Relaxed point defects in Sb8O9 (R3m)

Each is one defect in a periodic cell, named by the atoms that it adds and removes. Nearby atoms may have rearranged, and its site needn't be the most stable one. Unless it was free, the lattice is the bulk crystal's, which may come from another functional.

One Sb vacancy (O36Sb31, net moment 1 μB), relaxed in r2SCAN+rVV10:
67
Lattice="-7.8019 -4.5044 6.4684 0 9.0089 6.4684 -15.6039 9.0089 6.4684" pbc="T T T"
Sb -1.441 0.896 0.915
O -6.333 0.878 3.653
Sb -5.958 -0.988 4.202
Sb -7.778 2.128 4.193
Sb -3.86 2.267 4.227
Sb -9.859 5.69 4.266
Sb -5.697 5.69 4.266
Sb -2.045 5.79 4.267
O -7.777 7.087 5.22
O -10.265 3.113 5.319
O -5.291 3.113 5.319
O -9.228 -0.787 6.11
O -6.328 -0.786 6.11
O -7.778 1.72 6.108
O -13.142 5.927 6.181
O -10.24 5.907 6.175
O -5.316 5.906 6.174
O -2.413 5.928 6.182
O -11.648 8.421 6.303
O -3.908 8.421 6.303
Sb -7.778 0.048 7.128
Sb -11.688 6.705 7.231
Sb -3.869 6.706 7.23
Sb -7.777 7.1 7.281
Sb -11.67 0.569 7.359
Sb -13.146 3.105 7.358
Sb -10.226 3.119 7.358
Sb -5.33 3.119 7.358
Sb -15.58 7.366 7.392
Sb -14.115 9.905 7.384
O -7.778 7.4 10.138
O -9.223 9.887 10.121
O -11.654 0.669 10.17
O -10.319 3.154 10.244
O -15.581 7.39 10.202
O -17.001 9.841 10.207
O -14.159 9.84 10.207
O -17.999 3.109 10.261
O -13.16 3.11 10.261
Sb -15.58 4.287 10.597
Sb -7.778 4.559 10.727
Sb -9.599 8.021 10.67
Sb -11.696 11.275 10.696
Sb -13.511 14.8 10.735
Sb -17.4 7.972 10.761
Sb -13.761 7.971 10.762
Sb -15.579 11.133 10.753
Sb -19.41 4.395 10.882
Sb -11.748 4.394 10.881
O -21.933 5.375 11.813
O -9.227 5.375 11.813
O -19.466 9.608 11.779
O -11.693 9.608 11.779
O -18.017 12.101 11.79
O -13.144 12.099 11.791
O -15.579 16.399 11.81
O -16.866 5.198 11.863
O -14.296 5.199 11.863
O -17.018 8.146 12.672
O -14.142 8.147 12.672
O -15.58 10.689 12.655
Sb -15.581 5.453 13.402
Sb -15.58 9.025 13.681
Sb -19.49 9.578 13.827
Sb -18.014 12.114 13.826
O -19.506 9.678 16.638
O -20.84 12.164 16.713
